Relaxed structures from a DFT study of the reaction SiMe3(NMe2) → SiMe3* + NMe2* (dissociative adsorption) on bare RuO2(110)

They can include metastable forms and reference structures, such as a clean host or a free molecule. Learned potentials proposed many of the starting structures, and made any amorphous part.

A slab (C5H15NO72Ru36Si, net moment 10.1 μB), relaxed in r2SCAN+rVV10 with the first 36 atoms held:
130
Lattice="11.253 0 0 -4.1649 10.4539 0 0 0 27.5" pbc="T T F"
O 0 0 6
O 8.683 1.742 6
O 6.114 3.484 6
O 3.544 5.227 6
O 0.975 6.969 6
O -1.594 8.711 6
O 2.367 0.725 7.229
Ru 4.341 0.871 7.229
Ru 9.967 0.871 7.229
O 6.316 1.017 7.229
O -0.202 2.467 7.229
Ru 1.772 2.613 7.229
Ru 7.398 2.613 7.229
O 3.746 2.759 7.229
O 8.481 4.21 7.229
Ru -0.797 4.356 7.229
Ru 4.829 4.356 7.229
O 1.177 4.501 7.229
O 5.911 5.952 7.229
Ru 2.26 6.098 7.229
Ru 7.886 6.098 7.229
O -1.392 6.244 7.229
O 3.342 7.694 7.229
Ru -0.31 7.84 7.229
Ru 5.316 7.84 7.229
O 7.29 7.986 7.229
O 0.773 9.436 7.229
Ru -2.879 9.582 7.229
Ru 2.747 9.582 7.229
O 4.721 9.728 7.229
O 0 0 8.457
O 8.683 1.742 8.457
O 6.114 3.484 8.457
O 3.544 5.227 8.457
O 0.975 6.969 8.457
O -1.594 8.711 8.457
O 4.351 0.87 9.102
O 1.773 2.617 9.098
O -0.799 4.361 9.099
O 7.873 6.111 9.109
O 5.317 7.845 9.121
O 2.765 9.576 9.115
Ru 3.06 1.743 10.317
Ru 0.487 3.489 10.322
Ru 9.165 5.233 10.318
Ru 1.477 10.447 10.331
Ru 0.003 0.004 10.41
O 1.978 0.147 10.371
O 6.712 1.598 10.378
Ru 8.684 1.747 10.411
O -0.595 1.892 10.373
O 4.142 3.341 10.377
Ru 6.117 3.488 10.408
O 8.089 3.634 10.367
O 1.57 5.084 10.38
Ru 3.546 5.23 10.409
O 5.518 5.377 10.382
O -0.999 6.826 10.374
Ru 0.975 6.973 10.411
Ru 6.587 6.983 10.363
O 2.952 7.117 10.386
O 7.684 8.57 10.392
Ru -1.591 8.713 10.409
Ru 4.044 8.706 10.373
O 0.383 8.859 10.368
O 5.117 10.309 10.396
O 4.344 0.866 11.546
O 1.772 2.615 11.554
O -0.804 4.359 11.555
O 7.882 6.1 11.564
O 2.749 9.574 11.596
O 5.317 7.833 11.661
O 0.015 0.019 12.329
O 8.678 1.76 12.334
O 6.132 3.503 12.331
O 3.548 5.231 12.328
O 0.976 6.995 12.334
O -1.577 8.713 12.333
Ru 4.347 0.876 13.394
Ru 1.772 2.624 13.406
Ru -0.803 4.368 13.406
Ru 7.891 6.108 13.414
Ru 2.759 9.586 13.47
O 2.391 0.755 13.594
Ru 9.967 0.887 13.617
O 6.298 1.015 13.566
O -0.192 2.502 13.595
O 3.74 2.738 13.565
O 8.492 4.239 13.631
Ru 4.832 4.346 13.624
O 1.152 4.494 13.571
Ru 2.251 6.104 13.623
O -1.402 6.237 13.615
O 3.369 7.7 13.64
Ru 5.336 7.851 13.611
O 7.304 7.981 13.593
O 0.785 9.469 13.606
Ru -2.858 9.591 13.621
O 4.733 9.722 13.606
Ru 7.392 2.622 13.662
O 5.936 5.965 13.652
Ru -0.302 7.855 13.67
O 0.03 0.037 14.724
O 3.481 5.144 14.714
O 8.669 1.748 14.77
O 6.102 3.464 14.782
O 0.971 6.976 14.784
O -1.577 8.729 14.779
H 3.197 10.357 15.385
H 2.456 8.647 15.61
H 5.593 5.73 15.979
H 7.496 7.168 15.983
N 5.485 7.846 16.033
C 2.934 9.525 16.063
H 7.321 8.923 16.154
H 3.993 6.36 16.372
C 6.907 7.966 16.446
H 10.181 0.584 16.544
C 5.058 6.506 16.521
H 2.19 9.955 16.74
Si 4.504 9.083 16.978
C 9.662 0.141 17.39
H 6.994 7.839 17.532
H 5.298 6.402 17.583
H 8.971 0.889 17.789
H 6.231 10.37 18.167
H 3.273 7.516 18.515
C 3.981 8.339 18.614
H 4.826 7.996 19.214
H 3.489 9.136 19.18

A slab (C5H15NO72Ru36Si, net moment 10.1 μB), relaxed in r2SCAN+rVV10 with the first 36 atoms held:
130
Lattice="11.253 0 0 -4.1649 10.4539 0 0 0 27.5" pbc="T T F"
O 0 0 6
O 8.683 1.742 6
O 6.114 3.484 6
O 3.544 5.227 6
O 0.975 6.969 6
O -1.594 8.711 6
O 2.367 0.725 7.229
Ru 4.341 0.871 7.229
Ru 9.967 0.871 7.229
O 6.316 1.017 7.229
O -0.202 2.467 7.229
Ru 1.772 2.613 7.229
Ru 7.398 2.613 7.229
O 3.746 2.759 7.229
O 8.481 4.21 7.229
Ru -0.797 4.356 7.229
Ru 4.829 4.356 7.229
O 1.177 4.501 7.229
O 5.911 5.952 7.229
Ru 2.26 6.098 7.229
Ru 7.886 6.098 7.229
O -1.392 6.244 7.229
O 3.342 7.694 7.229
Ru -0.31 7.84 7.229
Ru 5.316 7.84 7.229
O 7.29 7.986 7.229
O 0.773 9.436 7.229
Ru -2.879 9.582 7.229
Ru 2.747 9.582 7.229
O 4.721 9.728 7.229
O 0 0 8.457
O 8.683 1.742 8.457
O 6.114 3.484 8.457
O 3.544 5.227 8.457
O 0.975 6.969 8.457
O -1.594 8.711 8.457
O 4.336 0.87 9.099
O 1.755 2.62 9.109
O -0.802 4.353 9.121
O 7.899 6.083 9.115
O 5.321 7.832 9.102
O 2.744 9.58 9.098
Ru 3.049 1.745 10.318
Ru 6.613 6.957 10.331
Ru 4.032 8.708 10.317
Ru 1.458 10.453 10.321
O 1.973 0.144 10.374
O 6.705 1.594 10.373
Ru 8.681 1.738 10.411
O -0.599 1.886 10.391
O 4.136 3.336 10.367
Ru 0.469 3.493 10.363
Ru 6.11 3.482 10.41
O 8.088 3.627 10.395
O 1.566 5.08 10.382
Ru -2.072 5.218 10.373
Ru 3.543 5.223 10.408
O 5.518 5.369 10.378
O -1 6.82 10.386
Ru 0.973 6.967 10.409
O 2.948 7.111 10.377
O 7.683 8.561 10.367
Ru -1.599 8.71 10.411
O 0.376 8.856 10.38
O 5.113 10.304 10.371
Ru 7.088 10.449 10.408
O 5.321 7.839 11.546
O 4.336 0.875 11.555
O 1.769 2.616 11.564
O 7.895 6.1 11.596
O 2.745 9.583 11.554
O -0.791 4.357 11.661
O 8.671 1.721 12.33
O 6.097 3.482 12.333
O 3.534 5.202 12.332
O 0.972 6.964 12.327
O -1.62 8.7 12.335
O 7.093 10.437 12.332
Ru 4.328 0.872 13.406
Ru 1.765 2.606 13.414
Ru 5.313 7.832 13.394
Ru 2.737 9.579 13.406
Ru 7.888 6.086 13.47
O 2.37 0.737 13.615
Ru 9.969 0.847 13.622
O 6.287 0.995 13.596
O -0.192 2.457 13.594
Ru 7.383 2.609 13.618
O 3.724 2.738 13.632
O 8.49 4.202 13.607
Ru -0.801 4.333 13.612
O 5.907 5.969 13.566
Ru 2.269 6.099 13.623
O -1.388 6.216 13.639
O 3.359 7.708 13.564
Ru -0.319 7.845 13.622
O 7.265 7.963 13.606
O 0.77 9.462 13.57
O 4.702 9.695 13.595
Ru 4.82 4.357 13.663
O 1.173 4.474 13.652
Ru -2.891 9.571 13.671
O 8.661 1.7 14.721
O 1.03 7.06 14.714
O 6.102 3.496 14.774
O 3.561 5.246 14.778
O -1.604 8.712 14.781
O 7.079 10.43 14.782
H 7.326 5.389 15.388
H -2.608 6.706 15.606
H 0.642 2.588 15.983
N -0.741 4.197 16.03
H 1.262 4.889 15.977
C 8.005 5.941 16.063
H 10.201 2.091 16.15
C -0.321 2.834 16.444
H 0.078 6.137 16.37
H 7.76 2.507 16.545
C 0.341 5.095 16.519
H 7.336 6.477 16.741
Si 8.998 4.646 16.977
C 7.966 3.16 17.388
H -0.172 2.8 17.531
H 0.527 4.912 17.581
H 7.009 3.521 17.775
H 8.443 2.571 18.175
H -1.261 6.372 18.514
C -1.759 5.407 18.613
H -1.123 4.752 19.211
H 8.572 5.564 19.18

A slab (C5H15NO72Ru36Si, net moment 10.1 μB), relaxed in r2SCAN+rVV10 with the first 36 atoms held:
130
Lattice="11.253 0 0 -4.1649 10.4539 0 0 0 27.5" pbc="T T F"
O 0 0 6
O 8.683 1.742 6
O 6.114 3.484 6
O 3.544 5.227 6
O 0.975 6.969 6
O -1.594 8.711 6
O 2.367 0.725 7.229
Ru 4.341 0.871 7.229
Ru 9.967 0.871 7.229
O 6.316 1.017 7.229
O -0.202 2.467 7.229
Ru 1.772 2.613 7.229
Ru 7.398 2.613 7.229
O 3.746 2.759 7.229
O 8.481 4.21 7.229
Ru -0.797 4.356 7.229
Ru 4.829 4.356 7.229
O 1.177 4.501 7.229
O 5.911 5.952 7.229
Ru 2.26 6.098 7.229
Ru 7.886 6.098 7.229
O -1.392 6.244 7.229
O 3.342 7.694 7.229
Ru -0.31 7.84 7.229
Ru 5.316 7.84 7.229
O 7.29 7.986 7.229
O 0.773 9.436 7.229
Ru -2.879 9.582 7.229
Ru 2.747 9.582 7.229
O 4.721 9.728 7.229
O 0 0 8.457
O 8.683 1.742 8.457
O 6.114 3.484 8.457
O 3.544 5.227 8.457
O 0.975 6.969 8.457
O -1.594 8.711 8.457
O 4.346 0.862 9.102
O 1.769 2.61 9.098
O -0.803 4.355 9.099
O 7.869 6.105 9.109
O 5.311 7.838 9.122
O 2.76 9.567 9.115
Ru 3.057 1.738 10.317
Ru 0.483 3.483 10.321
Ru 9.163 5.229 10.319
Ru 1.474 10.442 10.331
O 1.974 0.142 10.378
O 6.708 1.592 10.367
Ru 8.679 1.74 10.411
O -0.599 1.887 10.38
O 4.139 3.334 10.371
Ru 6.113 3.48 10.408
O 8.086 3.629 10.374
O 1.566 5.078 10.373
Ru 3.541 5.222 10.411
O 5.514 5.37 10.392
O -1.003 6.82 10.366
Ru 0.971 6.966 10.411
Ru 6.582 6.977 10.363
O 2.949 7.111 10.396
O 7.679 8.564 10.382
Ru -1.597 8.707 10.408
Ru 4.041 8.702 10.373
O 0.379 8.854 10.379
O 5.113 10.304 10.385
Ru 7.086 10.451 10.409
O 4.347 0.87 11.546
O 1.771 2.613 11.554
O -0.803 4.36 11.555
O 7.883 6.1 11.565
O 2.756 9.584 11.595
O 5.323 7.841 11.662
O 8.658 1.729 12.335
O 6.118 3.466 12.332
O 3.532 5.205 12.33
O 0.956 6.964 12.334
O -1.608 8.684 12.332
O 7.085 10.447 12.326
Ru 4.338 0.862 13.394
Ru 1.762 2.608 13.407
Ru -0.812 4.355 13.406
Ru 7.877 6.089 13.415
Ru 2.748 9.568 13.469
O 2.384 0.738 13.562
Ru 9.959 0.875 13.622
O 6.29 0.992 13.608
O -0.206 2.492 13.569
O 3.727 2.724 13.595
O 8.483 4.22 13.614
Ru 4.83 4.33 13.621
O 1.147 4.478 13.596
O 5.921 5.941 13.592
Ru 2.243 6.092 13.618
O -1.416 6.221 13.634
O 3.35 7.685 13.605
Ru 5.312 7.816 13.612
O 0.767 9.453 13.565
Ru -2.871 9.583 13.622
O 4.725 9.7 13.64
Ru 7.387 2.599 13.67
Ru -0.321 7.84 13.664
O 7.286 7.957 13.654
O 0.054 0.091 14.713
O 3.521 5.183 14.721
O 8.675 1.741 14.783
O 6.106 3.46 14.781
O 0.963 6.981 14.773
O -1.58 8.73 14.779
H 2.188 8.872 15.385
H 3.508 10.189 15.614
H 6.758 6.078 15.983
N 5.368 7.681 16.032
H 7.367 8.386 15.976
C 2.864 9.423 16.064
H 5.067 5.574 16.157
C 5.795 6.321 16.446
H 6.175 9.626 16.372
C 6.446 8.586 16.519
H 2.703 5.934 16.575
H 2.191 9.956 16.741
Si 3.854 8.127 16.979
C 2.825 6.64 17.393
H 5.948 6.29 17.532
H 6.634 8.403 17.581
H 1.831 6.991 17.681
H 3.255 6.112 18.247
H 4.84 9.86 18.512
C 4.349 8.892 18.614
H 4.989 8.241 19.213
H 3.426 9.043 19.182

A slab (C5H15NO72Ru36Si, net moment 10.1 μB), relaxed in r2SCAN+rVV10 with the first 36 atoms held:
130
Lattice="11.253 0 0 -4.1649 10.4539 0 0 0 27.5" pbc="T T F"
O 0 0 6
O 8.683 1.742 6
O 6.114 3.484 6
O 3.544 5.227 6
O 0.975 6.969 6
O -1.594 8.711 6
O 2.367 0.725 7.229
Ru 4.341 0.871 7.229
Ru 9.968 0.871 7.229
O 6.316 1.017 7.229
O -0.202 2.468 7.229
Ru 1.772 2.613 7.229
Ru 7.398 2.613 7.229
O 3.746 2.759 7.229
O 8.481 4.21 7.229
Ru -0.797 4.356 7.229
Ru 4.829 4.356 7.229
O 1.177 4.501 7.229
O 5.911 5.952 7.229
Ru 2.26 6.098 7.229
Ru 7.886 6.098 7.229
O -1.392 6.244 7.229
O 3.342 7.694 7.229
Ru -0.31 7.84 7.229
Ru 5.316 7.84 7.229
O 7.29 7.986 7.229
O 0.773 9.436 7.229
Ru -2.879 9.582 7.229
Ru 2.747 9.582 7.229
O 4.721 9.728 7.229
O 0 0 8.457
O 8.683 1.742 8.457
O 6.114 3.484 8.457
O 3.544 5.227 8.457
O 0.975 6.969 8.457
O -1.594 8.711 8.457
O 4.34 0.876 9.099
O 1.759 2.627 9.109
O -0.797 4.361 9.122
O 7.904 6.092 9.115
O 5.325 7.839 9.103
O 2.748 9.586 9.099
Ru 5.626 0.004 10.322
Ru 3.051 1.748 10.319
Ru 6.617 6.962 10.331
Ru 4.035 8.713 10.318
Ru 0.003 0.003 10.408
O 1.976 0.149 10.367
O 6.709 1.6 10.381
Ru 8.685 1.745 10.409
O -0.596 1.892 10.383
O 4.14 3.341 10.374
Ru 0.473 3.499 10.363
Ru 6.114 3.489 10.411
O 8.091 3.632 10.386
O 1.571 5.086 10.392
Ru -2.07 5.221 10.373
Ru 3.549 5.229 10.409
O 5.523 5.375 10.368
O -0.997 6.825 10.396
Ru 0.978 6.973 10.41
O 2.953 7.117 10.371
O 7.686 8.567 10.378
Ru -1.594 8.716 10.411
O 0.38 8.862 10.374
O 5.117 10.31 10.378
O 5.319 7.836 11.546
O 4.336 0.874 11.555
O 1.769 2.615 11.564
O 7.888 6.089 11.596
O 2.746 9.584 11.555
O -0.796 4.349 11.661
O 0.02 0.019 12.331
O 8.688 1.747 12.328
O 6.115 3.512 12.335
O 3.562 5.229 12.333
O 0.99 6.988 12.329
O -1.6 8.729 12.334
Ru 4.336 0.883 13.406
Ru 1.777 2.624 13.414
Ru 5.322 7.846 13.395
Ru 2.747 9.594 13.407
Ru 7.899 6.101 13.47
O 2.379 0.755 13.632
Ru 9.971 0.861 13.623
O 6.291 1.01 13.571
Ru 7.39 2.62 13.622
O 3.737 2.752 13.615
O 8.508 4.216 13.641
Ru -0.778 4.367 13.612
O 1.191 4.496 13.593
O 5.925 5.985 13.608
Ru 2.282 6.107 13.621
O -1.381 6.238 13.607
O 3.366 7.725 13.595
Ru -0.312 7.856 13.617
O 7.273 7.984 13.567
O 0.782 9.472 13.596
O 4.715 9.707 13.565
O -0.177 2.481 13.652
Ru 4.837 4.37 13.672
Ru -2.885 9.591 13.664
O 8.62 1.658 14.712
O 1.005 7.005 14.722
O 6.109 3.492 14.785
O 3.564 5.244 14.781
O -1.61 8.719 14.773
O 7.078 10.431 14.781
H 8.339 6.879 15.388
H 7.603 5.167 15.612
H -0.533 2.245 15.976
H 1.378 3.669 15.98
N -0.627 4.362 16.029
H 1.216 5.427 16.147
C 8.079 6.045 16.066
H 9.124 2.886 16.37
C 0.795 4.473 16.441
C -1.063 3.024 16.519
H -0.123 7.582 16.536
H 7.335 6.472 16.745
Si -1.602 5.603 16.977
C -0.604 7.112 17.388
H 0.882 4.348 17.528
H -0.823 2.92 17.58
H -1.287 7.841 17.833
H 0.16 6.876 18.132
H 8.421 4.04 18.519
C 9.132 4.861 18.615
H -1.275 4.515 19.213
H 8.645 5.659 19.183

A slab (C5H15NO72Ru36Si, net moment 10.6 μB), relaxed in r2SCAN+rVV10 with the first 36 atoms held:
130
Lattice="11.253 0 0 -4.1649 10.4539 0 0 0 27.5" pbc="T T F"
O 0 0 6
O 8.683 1.742 6
O 6.114 3.484 6
O 3.544 5.227 6
O 0.975 6.969 6
O -1.594 8.711 6
O 2.367 0.725 7.229
Ru 4.341 0.871 7.229
Ru 9.967 0.871 7.229
O 6.316 1.017 7.229
O -0.202 2.467 7.229
Ru 1.772 2.613 7.229
Ru 7.398 2.613 7.229
O 3.746 2.759 7.229
O 8.481 4.21 7.229
Ru -0.797 4.356 7.229
Ru 4.829 4.356 7.229
O 1.177 4.501 7.229
O 5.911 5.952 7.229
Ru 2.26 6.098 7.229
Ru 7.886 6.098 7.229
O -1.392 6.244 7.229
O 3.342 7.694 7.229
Ru -0.31 7.84 7.229
Ru 5.316 7.84 7.229
O 7.29 7.986 7.229
O 0.773 9.436 7.229
Ru -2.879 9.582 7.229
Ru 2.747 9.582 7.229
O 4.721 9.728 7.229
O 0 0 8.457
O 8.683 1.742 8.457
O 6.114 3.484 8.457
O 3.544 5.227 8.457
O 0.975 6.969 8.457
O -1.594 8.711 8.457
O 4.339 0.864 9.102
O 1.767 2.61 9.106
O -0.799 4.356 9.107
O 7.891 6.098 9.103
O 5.316 7.841 9.097
O 2.742 9.579 9.103
Ru 5.618 -0.001 10.334
Ru 3.059 1.736 10.323
Ru 0.467 3.495 10.343
Ru -2.065 5.215 10.346
Ru 6.603 6.97 10.315
Ru 4.033 8.71 10.322
Ru 11.251 0 10.413
O 1.974 0.142 10.388
O 6.701 1.595 10.371
Ru 8.676 1.742 10.409
O -0.603 1.891 10.387
O 4.141 3.334 10.367
Ru 6.113 3.484 10.409
O 8.089 3.631 10.378
O 1.568 5.079 10.383
Ru 3.546 5.222 10.41
O 5.52 5.372 10.37
O -0.995 6.818 10.393
Ru 0.976 6.966 10.415
O 2.953 7.111 10.384
O 7.682 8.566 10.382
Ru -1.596 8.708 10.432
O 0.378 8.855 10.392
O 5.112 10.308 10.378
O 1.767 2.615 11.535
O 7.891 6.098 11.544
O 4.343 0.874 11.587
O -0.797 4.36 11.625
O 5.321 7.841 11.568
O 2.748 9.582 11.553
O 8.655 1.745 12.331
O 6.102 3.479 12.338
O 3.566 5.208 12.337
O 0.994 6.948 12.35
O -1.601 8.707 12.358
O 7.065 10.451 12.351
Ru 1.764 2.611 13.377
Ru 7.882 6.101 13.389
Ru 5.323 7.84 13.421
Ru 2.754 9.567 13.402
Ru 4.341 0.854 13.459
O 0.794 9.419 13.545
O 2.351 0.736 13.564
O 6.309 0.975 13.61
O -0.183 2.476 13.567
O 3.717 2.736 13.608
O 8.461 4.246 13.575
Ru -0.8 4.363 13.619
O 1.189 4.465 13.595
O 5.932 5.967 13.626
O -1.42 6.26 13.589
O 3.368 7.703 13.624
Ru -0.277 7.816 13.593
O 7.294 7.978 13.625
Ru -2.913 9.609 13.606
O 4.699 9.711 13.632
Ru 9.941 0.893 13.655
Ru 7.384 2.615 13.651
Ru 4.831 4.341 13.673
Ru 2.292 6.068 13.664
O 11.196 0.039 14.754
O 8.671 1.779 14.793
O 6.101 3.465 14.806
O 3.569 5.206 14.811
O 1.026 6.923 14.753
O -1.554 8.773 14.941
H 3.977 1.16 15.542
N -0.845 4.309 15.508
H 1.128 3.757 15.901
H -2.123 5.908 15.898
H 1.145 10.438 15.887
H -0.084 2.474 16.142
H 8.405 4.298 16.104
C 4.325 0.333 16.198
C 0.115 3.548 16.267
C -1.933 4.887 16.254
Si -1.102 9.401 16.416
H 1.188 0.534 16.782
H 0.424 7.503 16.874
H 4.472 0.861 17.147
H 0.07 3.796 17.328
H -1.707 4.927 17.32
H -3.403 9.378 17.329
C -2.587 10.102 17.285
C -0.324 8.06 17.443
H -1.082 7.358 17.797
H 0.16 8.492 18.323
H -2.314 10.371 18.309

A slab (C5H15NO72Ru36Si, net moment 10.6 μB), relaxed in r2SCAN+rVV10 with the first 36 atoms held:
130
Lattice="11.253 0 0 -4.1649 10.4539 0 0 0 27.5" pbc="T T F"
O 0 0 6
O 8.683 1.742 6
O 6.114 3.484 6
O 3.544 5.227 6
O 0.975 6.969 6
O -1.594 8.711 6
O 2.367 0.725 7.229
Ru 4.341 0.871 7.229
Ru 9.967 0.871 7.229
O 6.316 1.017 7.229
O -0.202 2.467 7.229
Ru 1.772 2.613 7.229
Ru 7.398 2.613 7.229
O 3.746 2.759 7.229
O 8.481 4.21 7.229
Ru -0.797 4.356 7.229
Ru 4.829 4.356 7.229
O 1.177 4.501 7.229
O 5.911 5.952 7.229
Ru 2.26 6.098 7.229
Ru 7.886 6.098 7.229
O -1.392 6.244 7.229
O 3.342 7.694 7.229
Ru -0.31 7.84 7.229
Ru 5.316 7.84 7.229
O 7.29 7.986 7.229
O 0.773 9.436 7.229
Ru -2.879 9.582 7.229
Ru 2.747 9.582 7.229
O 4.721 9.728 7.229
O 0 0 8.457
O 8.683 1.742 8.457
O 6.114 3.484 8.457
O 3.544 5.227 8.457
O 0.975 6.969 8.457
O -1.594 8.711 8.457
O 4.338 0.875 9.103
O 1.774 2.615 9.107
O -0.792 4.352 9.102
O 7.879 6.096 9.1
O 5.312 7.835 9.105
O 2.747 9.575 9.101
Ru 5.624 -0.001 10.311
Ru 3.039 1.755 10.347
Ru 0.507 3.472 10.347
Ru -2.081 5.225 10.31
Ru 6.593 6.968 10.333
Ru 4.033 8.706 10.334
O 1.969 0.15 10.379
O 6.712 1.593 10.373
Ru 8.687 1.738 10.409
O -0.589 1.885 10.379
O 4.136 3.338 10.393
Ru 6.113 3.48 10.415
O 8.089 3.627 10.378
O 1.572 5.078 10.392
Ru 3.544 5.226 10.434
O 5.519 5.369 10.393
O -1.003 6.824 10.372
Ru 0.972 6.967 10.414
O 2.947 7.114 10.393
O 7.679 8.563 10.37
Ru -1.6 8.713 10.409
O 0.376 8.856 10.379
O 5.113 10.304 10.37
Ru 7.086 10.451 10.408
O 4.339 0.876 11.545
O -0.79 4.355 11.544
O 1.775 2.618 11.626
O 7.888 6.098 11.552
O 5.317 7.845 11.586
O 2.745 9.583 11.558
O 8.693 1.723 12.335
O -1.615 8.714 12.333
O 7.077 10.439 12.334
O 6.133 3.454 12.353
O 3.541 5.224 12.36
O 0.944 6.975 12.351
Ru 4.343 0.871 13.389
Ru -0.793 4.355 13.388
Ru 7.89 6.084 13.401
Ru 2.738 9.581 13.408
O 5.927 5.938 13.539
Ru 5.312 7.825 13.458
O 2.398 0.729 13.571
O 6.307 0.991 13.632
O -0.204 2.497 13.577
Ru 1.78 2.617 13.621
O 3.77 2.741 13.594
O 8.508 4.216 13.609
Ru 4.869 4.328 13.593
O 1.157 4.513 13.591
Ru 2.219 6.123 13.594
O -1.412 6.223 13.625
O 3.329 7.704 13.572
O 7.277 7.948 13.611
O 0.771 9.46 13.613
Ru -2.887 9.58 13.649
O 4.695 9.703 13.619
Ru 9.971 0.866 13.651
Ru 7.431 2.589 13.682
Ru -0.345 7.858 13.678
O 0.005 0.004 14.787
O 8.71 1.729 14.812
O 6.184 3.46 14.771
O 0.914 7.01 14.763
O -1.622 8.725 14.809
O 3.579 5.281 14.93
N 1.742 2.548 15.511
H 4.976 8.123 15.553
H 0.498 4.179 15.889
H 6.286 6.922 15.894
H 2.503 0.675 16.038
H 3.702 1.985 15.95
H -0.244 2.587 16.165
C 5.304 7.283 16.201
C 2.675 1.738 16.252
C 0.684 3.167 16.269
Si 4.022 5.913 16.406
H 2.156 7.523 16.765
H 5.564 4.038 16.903
H 5.451 7.798 17.157
H 2.579 1.9 17.327
H 0.941 3.232 17.328
H 1.723 5.925 17.337
C 2.546 6.64 17.271
C 4.782 4.572 17.446
H 4.027 3.848 17.759
H 2.834 6.918 18.289
H 5.219 5.002 18.351

A slab (C5H15NO72Ru36Si, net moment 10.6 μB), relaxed in r2SCAN+rVV10 with the first 36 atoms held:
130
Lattice="11.253 0 0 -4.1649 10.4539 0 0 0 27.5" pbc="T T F"
O 0 0 6
O 8.683 1.742 6
O 6.114 3.484 6
O 3.544 5.227 6
O 0.975 6.969 6
O -1.594 8.711 6
O 2.367 0.725 7.229
Ru 4.341 0.871 7.229
Ru 9.967 0.871 7.229
O 6.316 1.017 7.229
O -0.202 2.467 7.229
Ru 1.772 2.613 7.229
Ru 7.398 2.613 7.229
O 3.746 2.759 7.229
O 8.481 4.21 7.229
Ru -0.797 4.356 7.229
Ru 4.829 4.356 7.229
O 1.177 4.501 7.229
O 5.911 5.952 7.229
Ru 2.26 6.098 7.229
Ru 7.886 6.098 7.229
O -1.392 6.244 7.229
O 3.342 7.694 7.229
Ru -0.31 7.84 7.229
Ru 5.316 7.84 7.229
O 7.29 7.986 7.229
O 0.773 9.436 7.229
Ru -2.879 9.582 7.229
Ru 2.747 9.582 7.229
O 4.721 9.728 7.229
O 0 0 8.457
O 8.683 1.742 8.457
O 6.114 3.484 8.457
O 3.544 5.227 8.457
O 0.975 6.969 8.457
O -1.594 8.711 8.457
O 4.341 0.863 9.102
O 1.768 2.61 9.105
O -0.799 4.357 9.106
O 7.89 6.099 9.103
O 5.316 7.842 9.098
O 2.742 9.578 9.104
Ru 5.62 0 10.335
Ru 3.06 1.734 10.322
Ru 0.467 3.496 10.341
Ru -2.065 5.216 10.346
Ru 6.602 6.97 10.315
Ru 4.032 8.709 10.324
Ru 11.249 0 10.413
O 1.973 0.142 10.388
O 6.703 1.596 10.371
Ru 8.677 1.742 10.409
O -0.603 1.891 10.386
O 4.141 3.333 10.367
Ru 6.113 3.483 10.41
O 8.089 3.631 10.378
O 1.568 5.08 10.382
Ru 3.547 5.221 10.41
O 5.52 5.372 10.37
O -0.995 6.818 10.391
Ru 0.977 6.967 10.414
O 2.953 7.11 10.384
O 7.681 8.566 10.383
Ru -1.596 8.708 10.431
O 0.378 8.856 10.392
O 5.11 10.308 10.377
O 1.768 2.617 11.529
O 7.89 6.098 11.544
O 4.347 0.872 11.587
O -0.798 4.36 11.623
O 5.32 7.841 11.571
O 2.747 9.581 11.56
O 8.654 1.744 12.333
O 6.103 3.478 12.339
O 3.568 5.208 12.336
O 0.994 6.952 12.348
O -1.6 8.706 12.357
O 7.058 10.451 12.351
Ru 1.759 2.611 13.37
Ru 7.879 6.103 13.389
Ru 5.319 7.841 13.423
Ru 2.75 9.572 13.411
O 2.345 0.736 13.531
Ru 4.331 0.86 13.458
O 6.306 0.979 13.62
O -0.186 2.479 13.565
O 3.713 2.734 13.605
O 8.461 4.249 13.579
Ru -0.802 4.364 13.617
O 1.187 4.466 13.588
O 5.929 5.968 13.629
O -1.422 6.26 13.581
O 3.364 7.706 13.628
Ru -0.278 7.814 13.592
O 7.291 7.981 13.628
O 0.79 9.424 13.58
Ru -2.914 9.61 13.601
O 4.697 9.712 13.639
Ru 9.94 0.895 13.66
Ru 7.385 2.617 13.654
Ru 4.829 4.339 13.674
Ru 2.291 6.067 13.66
O 1.018 6.909 14.745
O 11.206 0.052 14.762
O 8.674 1.782 14.798
O 6.1 3.465 14.807
O 3.565 5.202 14.81
O -1.554 8.767 14.932
N -0.831 4.322 15.507
H 4.696 0.665 15.575
H 3.085 1.42 15.895
H 1.16 3.871 15.933
H -2.099 5.932 15.887
H 0.027 2.507 16.084
H 8.428 4.329 16.133
C 3.791 0.656 16.221
C 0.153 3.585 16.261
C -1.906 4.917 16.259
Si -1.147 9.401 16.417
H 1.06 8.303 16.762
H -3.45 10.152 16.915
H 4.203 0.999 17.176
H 0.064 3.779 17.331
H -1.665 4.975 17.322
H -0.247 7.264 17.292
C 0.091 8.302 17.263
C -2.697 9.553 17.431
H -3.13 8.567 17.619
H 0.231 8.643 18.293
H -2.483 10.012 18.4
